Relaxed surfaces of Y2AlLiMg2B12 (Pmm2)

Miller indices refer to the conventional cell with roughly a = 6.0 Å, b = 3.5 Å, c = 8.4 Å. A slab's termination, or an adsorbate's site, needn't be the most stable one. Unless it was free, the lattice is the bulk crystal's, which may come from another functional.

A (111) slab (4 Al, 48 B, 4 Li, 8 Mg and 8 Y atoms), relaxed in r2SCAN with the first 28 atoms held:
72
Lattice="6.9909 0 0 1.7706 8.9411 0 0 0 26.4351" pbc="T T F"
B 3.495 0.741 11.113
Y 4.381 5.529 11.228
B 1.724 4.94 11.535
B 2.677 3.445 11.584
Mg 3.094 8.735 11.59
Y 6.991 2.848 11.875
B 7.876 7.695 12.011
B 4.727 1.422 12.123
B 2.128 6.513 12.353
B 4.314 3.121 12.481
B 6.106 0.422 12.614
Al 6.991 5.697 12.905
Mg 5.668 8.225 13
Li 2.61 1.674 13.067
B 3.495 6.977 13.368
B 5.267 4.239 13.475
B 0.493 0.876 13.632
B 4.863 5.972 13.852
B 3.495 8.649 13.973
Y 2.61 4.496 14.087
B 0.906 2.412 14.443
B 6.944 3.906 14.394
Mg 8.314 7.701 14.449
Y 5.22 1.814 14.734
B 6.106 6.661 14.87
B 2.957 0.388 14.982
B 7.348 5.48 15.212
B 2.543 2.088 15.34
B 5.274 0.198 7.812
B 5.426 1.736 8.033
B 2.321 6.866 8.084
B 8.335 8.145 8.082
B 5.334 3.343 8.276
Y 6.186 6.67 8.417
Mg 3.065 0.665 8.704
B 3.611 6.011 8.682
B 4.548 4.659 8.762
Y 1.908 3.954 9.06
B 2.648 8.717 9.08
B 6.55 2.509 9.198
B 3.887 7.55 9.5
B 0.908 1.477 9.593
B 6.148 4.197 9.561
Mg 5.691 0.353 10.165
Al 1.737 6.745 10.19
Li 4.374 2.702 10.267
B 5.261 8.016 10.526
B 7.072 5.28 10.566
B 2.286 1.931 10.685
B 6.612 7 10.99
B 6.086 8.308 15.488
Al 5.229 4.67 15.702
Li 0.859 0.669 15.759
Mg 3.874 7.162 15.822
B 3.477 3.211 16.326
B 1.719 5.92 16.256
B 7.418 8.764 16.604
B 3.07 4.912 16.69
Y 0.776 3.399 17.004
B 1.636 7.586 16.983
B 5.988 1.37 17.342
B 5.154 2.871 17.252
Mg 6.484 6.622 17.427
Y 3.309 0.746 17.529
B 0.426 0.704 17.82
B 4.383 5.617 17.79
B 5.579 4.433 17.898
B 2.942 8.211 18.047
B 4.26 7.245 18.208
Al 3.59 3.662 18.549
Mg 2.219 6.035 18.684
Li 7.754 8.616 19.008

A (111) slab (4 Al, 48 B, 4 Li, 8 Mg and 8 Y atoms), relaxed in r2SCAN with the first 28 atoms held:
72
Lattice="6.9909 0 0 1.7706 8.9411 0 0 0 26.4454" pbc="T T F"
B 5.267 4.239 11.079
B 0.493 0.876 11.236
B 4.863 5.972 11.455
B 3.495 8.649 11.576
Y 2.61 4.496 11.691
B 0.906 2.412 12.047
B 6.944 3.906 11.998
Mg 8.314 7.701 12.053
Y 5.22 1.814 12.338
B 6.106 6.661 12.474
B 2.957 0.388 12.586
B 7.348 5.48 12.816
B 2.543 2.088 12.944
B 6.106 8.329 13.077
Al 5.22 4.663 13.368
Li 0.84 0.64 13.53
Mg 3.897 7.191 13.463
B 1.725 5.943 13.831
B 3.496 3.205 13.938
B 7.484 8.784 14.095
B 3.093 4.938 14.315
B 1.725 7.615 14.435
Y 0.84 3.462 14.55
B 6.127 1.378 14.906
B 5.174 2.873 14.857
Mg 6.543 6.667 14.912
Y 3.45 0.78 15.197
B 4.335 5.628 15.333
Li 4.391 2.729 7.644
Mg 5.71 0.199 7.718
Al 1.724 6.631 7.715
B 5.445 8.035 8.259
B 7.087 5.28 8.405
B 3.509 0.68 8.452
B 6.657 6.943 8.539
B 2.586 1.995 8.596
Y 4.466 5.589 8.878
B 2.749 3.535 9.134
B 1.742 4.961 9.136
Mg 3.151 8.71 9.115
Y 7.099 2.894 9.452
B 4.785 1.482 9.626
B 7.904 7.706 9.628
B 4.353 3.148 9.98
B 2.139 6.519 9.969
B 6.098 0.428 10.177
Al 6.996 5.695 10.59
Mg 5.686 8.25 10.65
Li 2.595 1.673 10.768
B 3.519 6.996 10.962
B 2.96 8.299 15.48
B 5.56 4.437 15.751
B 0.717 1.044 15.88
B 4.326 7.264 15.965
Al 3.448 3.615 16.125
Li 7.87 8.568 16.246
Mg 2.1 6.112 16.284
B 1.692 2.197 16.799
B 6.91 4.888 16.844
B 5.685 7.743 17.02
B 1.324 3.882 17.16
Y 5.949 2.362 17.36
B 6.921 6.55 17.45
B 3.289 1.738 17.604
B 4.12 0.35 17.742
Mg 4.731 5.661 17.799
Y 3.376 8.652 18.025
B 2.55 3.038 18.221
B 7.007 8.192 18.187
B 2.444 4.622 18.389
B 8.217 7.145 18.394
B 2.476 6.173 18.65

A (013) slab (5 Al, 60 B, 5 Li, 10 Mg and 10 Y atoms), relaxed in r2SCAN with the first 32 atoms held:
90
Lattice="6.041 0 0 0 13.4945 0 0 0 25.155" pbc="T T F"
B 3.021 0.76 10.722
B 1.595 5.232 10.689
B 4.446 5.232 10.689
Al 0 12.03 10.753
B 0 0.893 10.889
B 0.971 9.92 10.928
B 5.07 9.92 10.928
B 2.073 6.303 12.034
B 3.968 6.303 12.034
B 3.021 1.867 12.112
Li 3.021 4.203 12.222
B 0 1.998 12.276
B 1.438 11.016 12.303
B 4.603 11.016 12.303
Y 3.021 8.825 12.376
Mg 1.531 0.037 12.638
Mg 4.51 0.037 12.638
Y 0 4.639 12.768
B 1.595 2.48 12.882
B 4.446 2.48 12.882
Al 0 9.278 12.946
B 3.021 11.502 12.914
B 0.971 7.168 13.121
B 5.07 7.168 13.121
B 0 11.636 13.082
B 2.073 3.551 14.227
B 3.968 3.551 14.227
B 3.021 12.61 14.305
Li 3.021 1.451 14.414
B 1.438 8.264 14.495
B 4.603 8.264 14.495
B 0 12.74 14.469
Li 3.021 9.875 7.139
B 2.239 12.022 7.828
B 3.802 12.022 7.828
Y 3.021 0.979 8.007
B 0 7.66 7.988
B 1.445 3.037 8.131
B 4.596 3.037 8.131
Mg 1.45 5.519 8.295
Mg 4.591 5.519 8.295
Al 0 1.346 8.413
B 3.021 3.579 8.43
B 1.464 8.12 8.382
B 4.577 8.12 8.382
Y 0 10.277 8.369
B 3.021 8.235 8.598
B 0 3.662 8.687
B 0.935 12.726 8.684
B 5.106 12.726 8.684
B 2.061 9.089 9.804
B 3.98 9.089 9.804
B 3.021 4.692 9.889
B 1.429 0.284 10.112
B 4.612 0.284 10.112
B 0 4.807 10.107
Li 3.021 6.844 10.178
Y 3.021 11.638 10.231
Mg 1.52 2.776 10.495
Mg 4.521 2.776 10.495
Y 0 7.396 10.623
Y 3.021 6.054 14.552
Y 0 1.884 14.839
Mg 1.554 10.785 14.757
Mg 4.487 10.785 14.757
Al 0 6.498 15.128
B 3.021 8.704 15.066
B 1.599 13.185 15.107
B 4.442 13.185 15.107
B 0.947 4.36 15.271
B 5.094 4.36 15.271
B 0 8.817 15.297
B 2.105 0.763 16.516
B 3.936 0.763 16.516
B 3.021 9.783 16.647
Y 3.021 3.241 16.73
Li 3.021 12.146 16.697
B 1.445 5.426 16.772
B 4.596 5.426 16.772
B 0 9.872 16.814
B 3.021 5.847 17.105
B 1.533 10.215 17.054
B 4.508 10.215 17.054
Y 0 12.618 17.089
Al 0 3.776 17.23
Mg 1.536 7.826 17.236
Mg 4.505 7.826 17.236
B 0.808 1.582 17.292
B 5.233 1.582 17.292
B 0 6.11 17.362

A (211) slab (5 Al, 60 B, 5 Li, 10 Mg and 10 Y atoms), relaxed in r2SCAN with the first 28 atoms held:
90
Lattice="9.1147 0 0 -2.7161 8.8673 0 0 0 25.5391" pbc="T T F"
Y 4.917 3.564 10.859
B 5.181 0.852 11.135
B 5.444 6.2 11.15
Al 4.23 8.203 11.05
B 6.803 1.667 11.256
B 0.955 2.775 12.072
B 2.542 3.587 12.174
B -0.403 7.094 12.196
Li 0.791 5.092 12.281
Y 2.794 0.856 12.465
B 6.165 5.342 12.514
B 7.721 0.969 12.57
B 2.465 8.397 12.557
Mg 7.812 3.436 12.774
Mg 6.453 7.841 12.805
B 0.242 1.47 13.036
B -1.31 5.844 12.981
B 1.184 7.253 12.999
Y 3.559 5.94 13.07
Al 5.588 1.712 13.261
B 3.823 3.228 13.346
B 4.086 8.576 13.361
B 5.444 4.043 13.467
B -0.403 5.151 14.283
B 0.955 0.602 14.407
B 1.184 5.963 14.385
Li -0.567 7.468 14.492
Y 1.436 3.232 14.676
Li 3.617 0.174 7.565
B 1.176 6.675 7.79
B 2.538 7.373 7.93
Y 2.878 4.801 8.131
B 8.969 0.441 8.271
B 1.352 0.967 8.32
B 2.589 1.953 8.304
B 5.24 3.584 8.33
B -1.444 5.095 8.272
Mg -1.297 7.433 8.271
Mg -0.05 3.057 8.376
B 0.197 5.495 8.441
B 4.088 2.428 8.539
Y 6.342 1.126 8.667
Al 5.626 5.75 8.682
B 6.825 3.768 8.893
B 3.898 7.239 8.887
B 5.425 8.091 8.986
B 2.358 0.381 9.782
B 3.917 1.135 9.877
B 0.962 4.643 9.931
Li 2.116 2.763 10.215
B 7.558 2.912 10.283
Y 1.436 7.297 10.278
B 3.849 5.999 10.361
B 6.37 7.47 10.356
Mg 0.063 1.057 10.613
Mg -1.316 5.449 10.614
B 0.047 3.445 10.76
B 2.561 4.862 10.773
B -1.134 7.978 10.775
B 4.792 7.729 14.732
B 3.817 1.911 14.807
B 6.361 3.355 14.828
Mg 6.424 5.811 14.932
Mg 7.82 1.357 14.957
B 2.519 0.798 15.235
Y 2.18 8.337 15.184
B 6.401 8.27 15.223
B -1.165 3.879 15.252
Al 4.221 4.109 15.455
B 2.459 5.652 15.503
B 5.461 2.122 15.626
B 4.044 6.454 15.634
B -1.793 7.636 16.645
Li 0.777 1.044 16.734
B -0.234 8.409 16.654
B -0.402 3.027 16.831
Y 0 5.75 16.881
B 6.166 1.253 17.13
B 2.423 4.369 17.059
B 4.953 5.768 17.082
B 1.121 3.415 17.228
Mg 5.007 8.196 17.185
B 7.63 1.921 17.256
B 6.513 6.341 17.252
Y 3.595 1.891 17.519
Mg 6.322 3.858 17.5
Al 2.862 6.509 17.576
B 1.182 8.136 17.564
B 4.036 4.47 17.696
B 2.63 8.761 17.736

A (011) slab (4 Al, 48 B, 4 Li, 8 Mg and 8 Y atoms), relaxed in r2SCAN with the first 24 atoms held:
72
Lattice="6.041 0 0 0 9.1147 0 0 0 27.6787" pbc="T T F"
B 2.073 3.9 11.939
B 3.968 3.9 11.939
Mg 1.531 0.055 12.237
Mg 4.51 0.055 12.237
B 0.971 5.181 12.475
B 5.07 5.181 12.475
Li 3.021 2.149 13.113
B 1.438 6.803 13.153
B 4.603 6.803 13.153
Y 0 2.794 13.383
B 3.021 7.523 13.455
B 0 7.721 13.538
B 3.021 0.048 14.141
B 0 0.242 14.222
Y 3.021 4.917 14.271
B 1.595 0.955 14.521
B 4.446 0.955 14.521
Al 0 5.588 14.552
B 2.073 2.542 15.184
B 3.968 2.542 15.184
Mg 1.531 7.812 15.483
Mg 4.51 7.812 15.483
B 0.971 3.823 15.721
B 5.07 3.823 15.721
B 0 3.347 7.699
B 3.021 4.201 7.74
B 1.468 3.836 7.877
B 4.573 3.836 7.877
Y 3.021 7.558 7.854
Al 0 8.191 8.118
B 2.101 5.286 8.733
B 3.94 5.286 8.733
Mg 1.473 1.43 8.948
Mg 4.568 1.43 8.948
B 0.982 6.517 9.215
B 5.059 6.517 9.215
B 1.44 8.133 9.892
B 4.601 8.133 9.892
Li 3.021 3.51 9.953
B 3.021 8.908 10.102
Y 0 4.177 10.168
B 0 9.057 10.279
B 3.021 1.425 10.826
B 0 1.593 10.957
Y 3.021 6.292 11.086
B 1.591 2.319 11.241
B 4.45 2.319 11.241
Al 0 6.935 11.334
Li 3.021 0.79 16.41
B 1.445 5.46 16.41
B 4.596 5.46 16.41
Y 0 1.418 16.593
B 3.021 6.184 16.72
B 0 6.363 16.857
Y 3.021 3.503 17.509
B 3.021 7.815 17.484
B 0 7.96 17.641
Al 0 4.222 17.657
B 1.592 8.706 17.931
B 4.449 8.706 17.931
B 2.073 1.207 18.57
B 3.968 1.207 18.57
Mg 1.566 6.388 18.746
Mg 4.475 6.388 18.746
B 0.908 2.504 18.906
B 5.133 2.504 18.906
Li 3.021 8.645 19.646
B 1.554 4.035 19.706
B 4.487 4.035 19.706
Y 0 0.27 19.816
B 3.021 4.614 19.85
B 0 3.778 19.934

A (012) slab (4 Al, 48 B, 4 Li, 8 Mg and 8 Y atoms), relaxed in r2SCAN with the first 29 atoms held:
72
Lattice="6.041 0 0 0 10.9641 0 0 0 25.8423" pbc="T T F"
Y 3.021 4.088 11.033
B 3.021 6.819 11.024
B 2.073 1.549 11.202
B 3.968 1.549 11.202
B 0 6.983 11.162
Al 0 4.646 11.5
Li 3.021 10.493 11.805
B 0.971 2.614 12.093
B 5.07 2.614 12.093
B 3.021 8.182 12.165
Y 0 0.065 12.254
B 0 8.343 12.299
B 1.595 8.936 12.796
B 4.446 8.936 12.796
Mg 1.531 6.494 13.046
Mg 4.51 6.494 13.046
B 1.438 3.962 13.221
B 4.603 3.962 13.221
Y 3.021 1.83 13.731
B 3.021 4.561 13.722
B 0 4.725 13.86
B 2.073 10.255 13.9
B 3.968 10.255 13.9
Al 0 2.388 14.198
Li 3.021 8.235 14.503
B 0.971 0.356 14.791
B 5.07 0.356 14.791
B 3.021 5.924 14.863
Y 0 8.771 14.952
Mg 1.468 10.82 7.618
Mg 4.573 10.82 7.618
B 1.451 8.463 8.088
B 4.59 8.463 8.088
Y 3.021 6.447 8.331
B 3.021 9.042 8.297
B 0 9.187 8.478
B 2.236 4.041 8.634
B 3.805 4.041 8.634
Al 0 6.897 8.709
Li 3.021 1.817 9.1
B 0.943 4.888 9.32
B 5.098 4.888 9.32
B 3.021 10.533 9.416
Y 0 2.386 9.504
B 0 10.683 9.589
B 1.581 0.289 10.049
B 4.46 0.289 10.049
Mg 1.52 8.768 10.41
Mg 4.521 8.768 10.41
B 1.436 6.219 10.542
B 4.605 6.219 10.542
B 0 6.056 15.059
B 1.598 6.617 15.579
B 4.443 6.617 15.579
Mg 1.552 4.193 15.69
Mg 4.489 4.193 15.69
B 1.448 1.681 15.973
B 4.593 1.681 15.973
B 3.021 2.227 16.437
Y 3.021 10.464 16.458
B 0 2.39 16.656
Al 0 0.126 16.838
B 2.101 7.969 16.772
B 3.94 7.969 16.772
Li 3.021 5.92 17.254
B 0.823 8.96 17.362
B 5.218 8.96 17.362
Y 0 6.531 17.611
B 3.021 3.517 17.709
B 0 3.694 17.914
B 1.533 3.835 18.064
B 4.508 3.835 18.064

A (110) slab (4 Al, 48 B, 4 Li, 8 Mg and 8 Y atoms), relaxed in r2SCAN with the first 27 atoms held:
72
Lattice="6.9909 0 0 0 8.4083 0 0 0 27.7219" pbc="T T F"
B 3.495 0.788 11.722
Y 0 3.028 11.722
Al 0 6.058 11.722
B 3.495 7.419 11.722
B 4.314 3.491 12.198
B 4.727 1.772 12.439
Mg 1.323 0.059 12.492
B 4.863 6.638 12.518
B 5.267 4.88 12.753
B 6.106 0.998 13.242
Li 2.61 2.329 13.242
Y 2.61 5.33 13.242
B 6.106 7.633 13.242
B 6.944 4.88 13.73
Mg 3.897 0.059 13.991
B 0.493 1.772 14.045
B 0.357 6.638 13.965
B 0.906 3.491 14.285
B 1.725 0.788 14.762
Y 5.22 3.028 14.762
Al 5.22 6.058 14.762
B 1.725 7.419 14.762
B 2.543 3.491 15.239
Mg 6.543 0.059 15.533
B 2.957 1.772 15.48
B 3.093 6.638 15.559
B 3.496 4.88 15.794
B 3.43 5.047 7.861
B 4.239 6.406 7.914
B 5.166 2.31 8.249
B 4.456 3.792 8.239
B 5.379 0.721 8.541
B 5.254 7.483 8.551
Y 1.869 3.092 8.684
Al 1.683 5.998 8.771
B 6.092 3.535 9.077
B 6.486 1.822 9.29
B 6.622 6.637 9.399
Mg 3.112 8.405 9.499
B 0.025 4.886 9.644
B 0.9 1.003 10.039
B 0.883 7.649 10.06
Li 4.354 2.353 10.318
Y 4.41 5.352 10.315
B 1.709 4.879 10.707
Mg 5.693 0.057 10.917
B 2.272 1.79 10.923
B 2.11 6.638 10.92
B 2.685 3.499 11.209
Y 0.807 5.319 16.218
B 4.335 0.99 16.287
Li 0.804 2.338 16.309
B 4.344 7.635 16.262
B 5.127 4.88 16.829
Mg 2.11 0.02 16.939
B 5.566 6.638 17.033
B 5.668 1.783 17.187
B 6.02 3.489 17.452
Y 3.325 3.032 17.788
B 6.904 0.77 17.898
Al 3.394 6.012 17.855
B 6.918 7.424 17.867
B 0.712 3.504 18.376
Mg 4.735 0.023 18.58
B 1.162 1.82 18.625
B 1.573 4.904 18.641
B 1.33 6.571 18.606
B 2.418 0.833 19.131
B 2.604 7.647 19.118
Y 6.105 5.393 19.269
Li 6.116 2.283 19.367
Mg 0.536 8.295 20.096

A (112) slab (5 Al, 60 B, 5 Li, 10 Mg and 10 Y atoms), relaxed in r2SCAN with the first 34 atoms held:
90
Lattice="6.9909 0 0 -3.4497 10.3765 0 0 0 27.2942" pbc="T T F"
Y 3.541 6.017 11.431
B 5.266 0.98 11.541
Mg 0.447 2.281 11.531
B 2.656 3.481 11.473
Y 0.931 8.773 11.548
B -1.726 8.122 11.681
B 3.184 10.257 11.728
B 0.864 6.113 12.089
Li -0.84 4.56 12.254
B 5.266 2.42 12.582
B 4.034 3.638 12.577
Mg 3.094 1.378 12.78
B 0.885 0.263 12.898
B -1.322 9.409 12.901
Al 3.541 8.472 13.207
B 1.817 6.913 13.352
B -0.493 2.797 13.74
B 4.448 4.89 13.78
B 0.885 1.699 13.937
Y 1.771 4.236 13.895
Mg 5.668 0.5 13.994
Y -0.84 6.991 14.012
B 0.046 9.575 14.004
B 3.495 6.341 14.144
B 1.413 8.475 14.192
B -0.906 4.331 14.552
Li 4.381 2.778 14.717
B 3.495 0.639 15.046
B 2.263 1.856 15.041
Mg -2.126 9.973 15.243
B 3.898 7.627 15.365
B 2.656 8.858 15.361
Al 1.771 6.69 15.67
B 0.046 5.132 15.816
Mg -0.622 4.983 7.732
B 0.495 7.128 7.738
B 4.352 3.666 8.121
B 5.596 2.722 8.212
Al 3.439 1.648 8.383
B 2.008 7.487 8.374
B 0.731 8.545 8.489
B 1.815 0.09 8.575
Y -1.676 7.875 8.821
B 3.164 6.438 8.929
Y 6.219 0.111 9.024
B 4.301 5.233 8.969
B 0.055 2.71 9.05
Mg 2.197 4.054 9.071
B 0.002 9.959 9.135
B 1.381 1.628 9.26
B 2.893 7.835 9.747
Li 0.862 6.287 9.836
B 0.01 4.217 10.038
B -1.234 5.397 10.069
B 3.912 0.799 10.442
Mg 4.829 3.152 10.392
B 2.651 2.024 10.463
Al -1.674 10.253 10.792
B 3.633 8.725 10.937
B 1.284 4.572 11.254
B -0.793 6.683 11.283
B 4.706 0.995 16.228
B 2.648 3.111 16.246
Y -0.025 2.447 16.29
Y 4.376 5.189 16.409
Mg 0.413 9.07 16.42
B 2.62 10.263 16.435
B -1.729 7.785 16.485
B 1.717 4.566 16.592
B -0.363 6.701 16.65
Li 2.619 1.06 17.022
B 4.262 2.519 17.052
B -1.835 9.172 17.667
B -3.07 10.365 17.657
B 2.08 5.824 17.93
B 0.832 7.017 17.942
Mg 2.969 8.125 17.862
Al -0.002 4.842 18.162
B 5.268 3.299 18.349
Y 5.059 0.674 18.741
B 0.684 1.317 18.84
B 3.513 5.75 18.792
B 0.715 8.465 18.775
B -0.156 2.741 18.869
Y 2.517 3.364 18.866
B 4.772 4.839 18.921
Mg -1.362 7.152 18.887
B -0.568 9.465 18.897
B 2.114 0.516 19.004
Li -2.757 9.567 19.897

A (210) slab (5 Al, 60 B, 5 Li, 10 Mg and 10 Y atoms), relaxed in r2SCAN with the first 34 atoms held:
90
Lattice="8.4083 0 0 0 9.274 0 0 0 26.0562" pbc="T T F"
B 6.638 0.398 11.049
B 1.772 5.043 11.039
Y 3.028 2.669 11.104
Al 6.058 2.669 11.104
Li 2.329 7.306 11.104
Y 5.33 7.306 11.104
B 1.772 0.296 11.168
B 6.638 4.941 11.159
B 4.88 4.636 11.513
B 3.491 9.258 11.531
B 0.998 4.004 12.249
B 7.633 4.004 12.249
Mg 0.059 6.336 12.234
B 0.788 8.641 12.249
B 7.419 8.641 12.249
Mg 0.059 1.672 12.265
B 4.88 3.372 12.986
B 3.491 8.024 12.968
B 6.638 3.068 13.34
B 1.772 7.712 13.331
Li 2.329 0.702 13.395
Y 5.33 0.702 13.395
Y 3.028 5.339 13.395
Al 6.058 5.339 13.395
B 1.772 2.965 13.459
B 6.638 7.61 13.45
B 3.491 2.653 13.823
B 4.88 7.306 13.805
B 0.788 2.037 14.541
B 7.419 2.037 14.541
B 0.998 6.674 14.541
B 7.633 6.674 14.541
Mg 0.059 9.006 14.525
Mg 0.059 4.341 14.557
Mg 8.373 0.981 7.592
Mg 8.22 5.611 7.615
B 0.616 3.154 7.775
B 7.484 3.304 7.767
B 7.657 8.037 7.804
B 0.794 7.727 7.911
B 1.854 2.345 8.534
B 3.464 2.39 8.583
B 4.902 7.239 8.607
Al 6.015 9.213 8.716
Li 2.328 4.591 8.755
Y 5.357 4.596 8.796
B 1.842 6.811 8.788
B 6.574 7.004 8.753
Y 3.027 9.122 8.833
B 6.614 2.25 8.853
B 4.884 1.876 9.169
B 3.505 6.514 9.197
B 0.966 1.306 9.935
B 0.755 5.93 9.914
B 7.422 5.952 9.927
B 7.631 1.343 9.951
Mg 0.058 3.67 9.983
Mg 0.002 8.282 10.051
B 4.888 0.685 10.715
B 3.482 5.3 10.669
B 3.487 1.451 15.258
B 4.891 6.061 15.317
B 1.764 1.145 15.65
Li 2.348 3.337 15.563
Y 5.328 3.392 15.595
Y 3.025 8.022 15.649
B 6.621 1.027 15.702
B 6.64 5.754 15.663
Al 6.052 8.038 15.652
B 1.792 5.649 15.833
B 4.893 0.765 16.032
B 3.504 5.391 16.19
Mg 0.039 2.46 16.831
B 7.615 0.127 16.891
B 0.943 0.156 16.928
B 7.442 4.74 16.933
B 0.716 4.803 16.919
Mg 0.019 7.113 17.031
B 2.024 4.152 17.517
B 3.619 4.183 17.636
B 4.909 8.787 17.669
B 6.579 8.439 17.815
Al 6.067 1.421 17.867
Y 3.079 1.549 17.896
B 6.528 3.721 17.9
B 1.951 8.571 17.93
Y 5.403 6.119 18.003
B 5.007 3.44 18.183
Li 2.323 6.188 18.231
B 3.437 8.265 18.202

A (010) slab (3 Al, 36 B, 3 Li, 6 Mg and 6 Y atoms), relaxed in r2SCAN with the first 18 atoms held:
54
Lattice="6.041 0 0 0 8.4083 0 0 0 24.0956" pbc="T T F"
B 3.021 0.788 11.168
B 0 0.998 11.168
B 1.595 1.772 11.168
B 4.446 1.772 11.168
B 2.073 3.491 11.168
B 3.968 3.491 11.168
B 0.971 4.88 11.168
B 5.07 4.88 11.168
B 1.438 6.638 11.168
B 4.603 6.638 11.168
B 3.021 7.419 11.168
B 0 7.633 11.168
Mg 1.531 0.059 12.927
Mg 4.51 0.059 12.927
Li 3.021 2.329 12.927
Y 0 3.028 12.927
Y 3.021 5.33 12.927
Al 0 6.058 12.927
B 3.021 0.697 7.551
B 0 0.912 7.641
B 1.665 1.821 7.596
B 4.376 1.821 7.596
B 2.102 3.501 7.736
B 3.939 3.501 7.736
B 3.021 7.411 7.743
B 0 7.639 7.721
B 0.94 4.914 7.796
B 5.101 4.914 7.796
B 1.425 6.628 7.784
B 4.616 6.628 7.784
Y 0 3.015 9.242
Y 3.021 5.317 9.299
Mg 1.532 0.059 9.383
Mg 4.509 0.059 9.383
Li 3.021 2.319 9.494
Al 0 6.075 9.455
B 3.021 0.797 14.732
B 0.968 4.89 14.716
B 5.073 4.89 14.716
B 1.436 6.642 14.702
B 4.605 6.642 14.702
B 3.021 7.428 14.726
B 0 7.648 14.681
B 0 1.002 14.758
B 1.596 1.787 14.773
B 4.445 1.787 14.773
B 2.076 3.509 14.799
B 3.965 3.509 14.799
Li 3.021 2.305 16.411
Y 0 3.045 16.394
Y 3.021 5.401 16.411
Al 0 6.05 16.4
Mg 1.52 0.023 16.455
Mg 4.521 0.023 16.455

A (010) slab (6 Al, 72 B, 6 Li, 12 Mg and 12 Y atoms), relaxed in r2SCAN:
108
Lattice="6.041 0 0 0 16.8166 0 0 0 25.8547" pbc="T T F"
Li 3.021 10.643 7.652
Y 0 11.48 7.716
Y 3.021 13.902 7.748
Mg 1.516 8.252 7.778
Mg 4.525 8.252 7.778
Al 0 14.623 7.769
B 2.078 11.918 9.242
B 3.963 11.918 9.242
B 3.021 0.706 9.312
B 0 9.412 9.314
B 1.592 10.195 9.285
B 4.449 10.195 9.285
B 0 0.945 9.41
B 1.655 1.836 9.39
B 4.386 1.836 9.39
B 0 7.612 9.443
B 3.021 9.201 9.358
B 0.955 13.297 9.359
B 5.086 13.297 9.359
B 1.438 15.056 9.413
B 4.603 15.056 9.413
B 3.021 15.829 9.396
B 0 16.08 9.42
B 2.093 3.523 9.527
B 3.948 3.523 9.527
B 1.434 6.623 9.516
B 4.607 6.623 9.516
B 3.021 7.404 9.474
B 0.938 4.915 9.57
B 5.103 4.915 9.57
Mg 1.534 0.047 11.146
Mg 4.507 0.047 11.146
Y 0 3.038 11.053
Y 3.021 5.339 11.086
Li 3.021 10.746 11.103
Al 0 6.079 11.223
Mg 1.528 8.476 11.155
Mg 4.513 8.476 11.155
Y 0 11.434 11.196
Y 3.021 13.716 11.188
Al 0 14.465 11.156
Li 3.021 2.322 11.266
B 3.021 0.775 12.942
B 0 0.992 12.942
B 1.593 1.773 12.949
B 4.448 1.773 12.949
B 0 7.637 12.949
B 3.021 9.183 12.913
B 0 9.401 12.913
B 1.593 10.181 12.906
B 4.448 10.181 12.906
B 2.073 11.896 12.889
B 3.968 11.896 12.889
B 0.964 13.288 12.883
B 5.077 13.288 12.883
B 1.439 15.04 12.893
B 4.602 15.04 12.893
B 3.021 15.824 12.902
B 0 16.046 12.905
B 2.073 3.487 12.966
B 3.968 3.487 12.966
B 0.964 4.88 12.972
B 5.077 4.88 12.972
B 1.439 6.632 12.962
B 4.602 6.632 12.962
B 3.021 7.416 12.952
Li 3.021 10.73 14.589
Al 0 14.488 14.632
Mg 1.528 0.067 14.7
Mg 4.513 0.067 14.7
Y 0 3.026 14.659
Y 3.021 5.308 14.667
Al 0 6.056 14.698
Mg 1.534 8.455 14.709
Mg 4.507 8.455 14.709
Li 3.021 2.338 14.752
Y 0 11.446 14.801
Y 3.021 13.748 14.769
B 2.093 11.931 16.328
B 3.948 11.931 16.328
B 0.938 13.324 16.285
B 5.103 13.324 16.285
B 1.434 15.032 16.339
B 4.607 15.032 16.339
B 1.438 6.648 16.442
B 4.603 6.648 16.442
B 0 7.672 16.434
B 0 9.353 16.445
B 3.021 15.812 16.381
B 0 16.02 16.412
B 3.021 0.793 16.496
B 0 1.003 16.541
B 0.955 4.889 16.495
B 5.086 4.889 16.495
B 3.021 7.421 16.459
B 3.021 9.114 16.543
B 1.655 10.245 16.465
B 4.386 10.245 16.465
B 1.592 1.787 16.57
B 4.449 1.787 16.57
B 2.078 3.51 16.613
B 3.963 3.51 16.613
Y 0 3.072 18.138
Y 3.021 5.493 18.106
Al 0 6.215 18.085
Mg 1.516 16.66 18.077
Mg 4.525 16.66 18.077
Li 3.021 2.235 18.203
